Relaxed structures: Fm-3m Pt(111) on P63/mmc Ti3Al(0001)

13 cells of Pt(111) on 3 of Ti3Al(0001), with [3-41] along [1-100]; the film is strained by −0.9% and −0.9% in the plane and +1.4% along its normal. The learned potential PET-MAD placed the film on the substrate, for up to three pairs of terminations. DFT then relaxed up to 6 Å on each side of the interface, with the rest of the substrate held and the rest of the film rigid, and the same atoms of each slab alone.

The interface (Al15Pt78Ti45), relaxed in r2SCAN+rVV10:
138
Lattice="0 9.9428 0 -8.6107 -4.9714 0 0 0 36" pbc="T T F"
Al -2.874 -1.66 6.501
Al -5.745 3.312 6.501
Al -0.004 3.312 6.501
Ti -5.744 -1.764 6.605
Ti -7.267 0.877 6.601
Ti -4.223 0.874 6.608
Ti -1.526 0.877 6.601
Ti -2.873 3.208 6.605
Ti -7.094 5.845 6.608
Ti -4.396 5.848 6.601
Ti -1.353 5.845 6.608
Ti -0.003 8.179 6.605
Ti -8.609 -3.287 8.831
Ti -7.195 -0.84 8.829
Ti -4.283 -0.839 8.832
Ti -1.455 -0.84 8.829
Ti -5.739 1.684 8.831
Ti -7.153 4.133 8.832
Ti -4.325 4.131 8.829
Ti -1.413 4.133 8.832
Ti -2.869 6.656 8.831
Al -5.74 -3.313 8.887
Al -2.869 1.658 8.887
Al 0.001 6.629 8.887
Ti -7.146 -4.126 11.172
Ti -5.74 -1.692 11.172
Al -2.87 -1.657 11.172
Ti -7.205 0.846 11.172
Ti -4.276 0.846 11.172
Ti -1.465 0.846 11.172
Al -5.74 3.314 11.172
Ti -2.87 3.28 11.172
Al 0 3.314 11.172
Ti -4.335 5.817 11.172
Ti -1.405 5.817 11.172
Ti 0 8.251 11.172
Ti -8.58 -3.277 13.503
Ti -7.185 -0.831 13.464
Ti -4.288 -0.835 13.461
Ti -1.477 -0.824 13.5
Ti -5.738 1.667 13.466
Al -2.85 1.672 13.475
Ti -7.151 4.101 13.502
Ti -4.329 4.102 13.5
Ti -1.379 4.136 13.502
Al -5.733 6.608 13.471
Al -0.016 6.637 13.474
Ti -2.886 6.673 13.498
Ti -5.692 -1.708 15.731
Al -8.501 -1.644 15.744
Al -2.932 -1.572 15.741
Ti -7.246 0.824 15.742
Ti -4.277 0.895 15.741
Al -5.781 3.217 15.744
Ti -4.341 5.726 15.75
Ti -1.382 0.982 15.779
Ti -2.784 3.323 15.761
Ti -7.069 5.681 15.775
Ti -1.475 5.87 15.757
Ti -0.159 8.266 15.777
Pt -6.892 -1.107 17.85
Pt -4.174 -0.461 17.847
Pt -6.09 1.555 17.852
Pt -3.54 2.239 17.924
Pt -0.978 3.024 17.895
Pt -5.489 4.319 17.892
Pt -2.865 4.981 17.853
Pt -0.147 5.736 17.921
Pt -4.879 6.936 17.914
Pt -2.101 7.581 17.89
Pt -7.584 -3.742 18.06
Pt -1.541 0.261 18.064
Pt -8.03 3.473 18.055
Pt -5.722 -0.004 20.226
Pt -6.384 -2.652 20.306
Pt -3.716 -1.927 20.272
Pt -8.39 -0.778 20.276
Pt -3.099 0.746 20.312
Pt -7.683 1.893 20.307
Pt -5.056 2.699 20.274
Pt -2.427 3.446 20.301
Pt -4.381 5.369 20.297
Pt -1.74 6.098 20.297
Pt -0.468 1.526 20.359
Pt -7.02 4.625 20.355
Pt -1.06 8.752 20.357
Pt -7.966 -2.311 22.603
Pt -5.307 -1.541 22.584
Pt -2.667 -0.792 22.601
Pt -7.297 0.349 22.585
Pt -4.668 1.125 22.586
Pt -2.023 1.892 22.622
Pt -6.634 3.036 22.6
Pt -3.996 3.806 22.608
Pt -1.343 4.562 22.61
Pt -5.966 5.732 22.625
Pt -3.322 6.482 22.606
Pt -0.67 7.226 22.623
Pt -0.014 9.919 22.63
Pt -7.562 -3.868 24.885
Pt -6.9 -1.191 24.885
Pt -4.25 -0.426 24.885
Pt -1.601 0.339 24.885
Pt -6.237 1.486 24.885
Pt -3.588 2.251 24.885
Pt -0.938 3.015 24.885
Pt -8.224 3.398 24.885
Pt -5.575 4.163 24.885
Pt -2.925 4.928 24.885
Pt -0.276 5.692 24.885
Pt -4.913 6.84 24.885
Pt -2.263 7.604 24.885
Pt -6.46 -2.722 27.166
Pt -3.81 -1.957 27.166
Pt -8.447 -0.81 27.166
Pt -5.797 -0.045 27.166
Pt -3.148 0.72 27.166
Pt -0.498 1.485 27.166
Pt -7.784 1.867 27.166
Pt -5.135 2.632 27.166
Pt -2.485 3.397 27.166
Pt -7.122 4.544 27.166
Pt -4.473 5.309 27.166
Pt -1.823 6.074 27.166
Pt -1.161 8.751 27.166
Pt -8.009 -2.339 29.486
Pt -5.359 -1.574 29.486
Pt -2.71 -0.809 29.486
Pt -7.346 0.338 29.486
Pt -4.697 1.103 29.486
Pt -2.048 1.868 29.486
Pt -6.684 3.015 29.486
Pt -4.035 3.78 29.486
Pt -1.385 4.545 29.486
Pt -6.022 5.692 29.486
Pt -3.372 6.457 29.486
Pt -0.723 7.222 29.486
Pt -0.061 9.898 29.486

The strained slab of Fm-3m Pt(111) alone (Pt78), relaxed in r2SCAN+rVV10:
78
Lattice="0 9.9428 0 -8.6107 -4.9714 0 0 0 25.6" pbc="T T F"
Pt -7.474 -3.814 7.089
Pt -6.811 -1.137 7.089
Pt -4.162 -0.373 7.089
Pt -1.512 0.392 7.089
Pt -6.149 1.539 7.089
Pt -3.499 2.304 7.089
Pt -0.85 3.069 7.089
Pt -8.136 3.452 7.089
Pt -5.487 4.216 7.089
Pt -2.837 4.981 7.089
Pt -0.188 5.746 7.089
Pt -4.824 6.893 7.089
Pt -2.175 7.658 7.089
Pt -6.384 -2.668 9.396
Pt -3.735 -1.903 9.396
Pt -8.371 -0.756 9.396
Pt -5.722 0.009 9.396
Pt -3.073 0.774 9.396
Pt -0.423 1.539 9.396
Pt -7.709 1.921 9.396
Pt -5.06 2.686 9.396
Pt -2.41 3.451 9.396
Pt -7.047 4.598 9.396
Pt -4.397 5.363 9.396
Pt -1.748 6.128 9.396
Pt -1.086 8.805 9.396
Pt -7.927 -2.285 11.669
Pt -5.278 -1.52 11.669
Pt -2.628 -0.755 11.669
Pt -7.265 0.392 11.669
Pt -4.615 1.157 11.669
Pt -1.966 1.922 11.669
Pt -6.602 3.069 11.669
Pt -3.953 3.834 11.669
Pt -1.303 4.599 11.669
Pt -8.589 4.981 11.669
Pt -5.94 5.746 11.669
Pt -3.291 6.511 11.669
Pt -0.641 7.276 11.669
Pt -7.489 -3.825 13.94
Pt -6.827 -1.148 13.94
Pt -4.178 -0.384 13.94
Pt -1.528 0.381 13.94
Pt -6.165 1.529 13.94
Pt -3.515 2.293 13.94
Pt -0.866 3.058 13.94
Pt -8.152 3.441 13.94
Pt -5.502 4.205 13.94
Pt -2.853 4.97 13.94
Pt -0.203 5.735 13.94
Pt -4.84 6.882 13.94
Pt -2.19 7.647 13.94
Pt -6.387 -2.679 16.221
Pt -3.737 -1.914 16.221
Pt -8.374 -0.767 16.221
Pt -5.724 -0.002 16.221
Pt -3.075 0.763 16.221
Pt -0.426 1.528 16.221
Pt -7.712 1.91 16.221
Pt -5.062 2.675 16.221
Pt -2.413 3.44 16.221
Pt -7.049 4.587 16.221
Pt -4.4 5.352 16.221
Pt -1.75 6.117 16.221
Pt -1.088 8.793 16.221
Pt -7.936 -2.296 18.541
Pt -5.287 -1.531 18.541
Pt -2.637 -0.766 18.541
Pt -7.274 0.381 18.541
Pt -4.624 1.146 18.541
Pt -1.975 1.911 18.541
Pt -6.612 3.058 18.541
Pt -3.962 3.823 18.541
Pt -1.313 4.587 18.541
Pt -8.599 4.97 18.541
Pt -5.949 5.735 18.541
Pt -3.3 6.5 18.541
Pt -0.65 7.264 18.541
